Relaxed surfaces of Nb2TcRhAs2 (P21/m)

Miller indices refer to the conventional cell with roughly a = 6.5 Å, b = 3.9 Å, c = 7.4 Å, beta = 90.3°. A slab's termination, or an adsorbate's site, needn't be the most stable one. Unless it was free, the lattice is the bulk crystal's, which may come from another functional.

A (210) slab (12 As, 12 Nb, 6 Rh and 6 Tc atoms), relaxed in RPBE with the first 12 atoms held:
36
Lattice="7.5133 0 0 -0.1066 10.1889 0 0 0 21.1754" pbc="T T F"
As 4.664 0.325 9.916
As 6.465 5.437 9.894
Nb 6.214 2.696 10.129
Nb 5.02 7.843 10.064
Rh 4.151 4.939 10.495
Tc 6.952 10.043 10.482
Rh 3.256 2.237 10.681
Tc 0.349 7.321 10.693
Nb 1.193 4.48 11.047
Nb 2.28 9.521 11.111
As 0.941 1.738 11.281
As 2.743 6.85 11.259
As 6.614 2.354 7.314
As 4.563 7.443 7.272
Nb 5.119 4.87 7.793
Nb 6.122 9.876 7.942
Rh 4.266 2.006 8.086
Tc 6.941 7.039 8.094
Tc 0.329 4.342 8.246
Rh 3.324 9.41 8.201
As 2.741 3.884 8.541
As 0.981 8.963 8.525
Nb 1.317 1.471 8.686
Nb 2.277 6.548 8.697
Nb 5.129 0.627 12.478
Nb 6.089 5.704 12.489
As 4.666 3.291 12.634
As 6.319 8.401 12.651
Tc 7.078 2.833 12.929
Rh 3.976 7.954 12.974
Tc 0.466 0.136 13.081
Rh 3.141 5.17 13.089
Nb 1.178 7.489 13.234
Nb 2.287 2.305 13.383
As 0.793 4.821 13.862
As 2.737 9.922 13.903

A (210) slab with N added as an adsorbate (12 As, 1 N, 12 Nb, 6 Rh and 6 Tc atoms), relaxed in RPBE with the first 18 atoms held:
37
Lattice="7.5133 0 0 -0.1066 10.1889 0 0 0 21.1754" pbc="T T F"
As 4.563 7.443 6.022
As 6.614 2.354 6.064
Nb 5.119 4.87 6.543
Nb 6.122 9.876 6.692
Rh 4.266 2.006 6.836
Tc 6.941 7.039 6.844
Tc 0.329 4.342 6.996
Rh 3.324 9.41 6.951
As 2.741 3.884 7.291
As 0.981 8.963 7.275
Nb 1.317 1.471 7.436
Nb 2.277 6.548 7.447
As 6.465 5.437 8.644
As 4.664 0.325 8.666
Nb 5.02 7.843 8.814
Nb 6.214 2.696 8.879
Rh 4.151 4.939 9.245
Tc 6.952 10.043 9.232
Rh 3.337 2.293 9.485
Tc 0.368 7.445 9.491
Nb 1.262 4.468 9.661
Nb 2.253 9.592 9.762
As 2.797 6.851 9.93
As 0.921 1.76 9.967
Nb 6.127 5.802 11.208
Nb 5.115 0.735 11.322
As 4.7 3.488 11.385
As 6.335 8.487 11.37
Rh 3.98 8.04 11.649
Tc 7.1 2.9 11.74
Rh 3.122 5.314 11.831
Nb 1.213 7.619 11.891
Tc 0.445 0.281 11.963
Nb 2.374 2.416 11.997
As 0.8 4.918 12.538
As 2.741 10 12.595
N 6.461 1.317 12.686

A (210) slab with N added as an adsorbate (12 As, 1 N, 12 Nb, 6 Rh and 6 Tc atoms), relaxed in RPBE with the first 18 atoms held:
37
Lattice="7.5133 0 0 -0.1066 10.1889 0 0 0 21.1754" pbc="T T F"
As 4.563 7.443 6.022
As 6.614 2.354 6.064
Nb 5.119 4.87 6.543
Nb 6.122 9.876 6.692
Rh 4.266 2.006 6.836
Tc 6.941 7.039 6.844
Tc 0.329 4.342 6.996
Rh 3.324 9.41 6.951
As 2.741 3.884 7.291
As 0.981 8.963 7.275
Nb 1.317 1.471 7.436
Nb 2.277 6.548 7.447
As 6.465 5.437 8.644
As 4.664 0.325 8.666
Nb 5.02 7.843 8.814
Nb 6.214 2.696 8.879
Rh 4.151 4.939 9.245
Tc 6.952 10.043 9.232
Rh 3.283 2.305 9.469
Tc 0.342 7.515 9.484
Nb 1.194 4.444 9.746
Nb 2.272 9.595 9.841
As 2.758 6.811 9.926
As 0.936 1.755 10.011
Nb 5.145 0.662 11.179
Nb 6.12 5.798 11.205
As 4.773 3.368 11.368
As 6.376 8.467 11.484
Rh 4.05 7.895 11.62
Tc 7.157 2.858 11.812
Rh 3.127 5.153 11.822
Nb 1.277 7.55 11.943
Tc 0.494 0.228 11.967
Nb 2.447 2.281 12.155
As 0.761 5.009 12.557
As 2.865 9.848 12.589
N 0.733 1.806 13.076
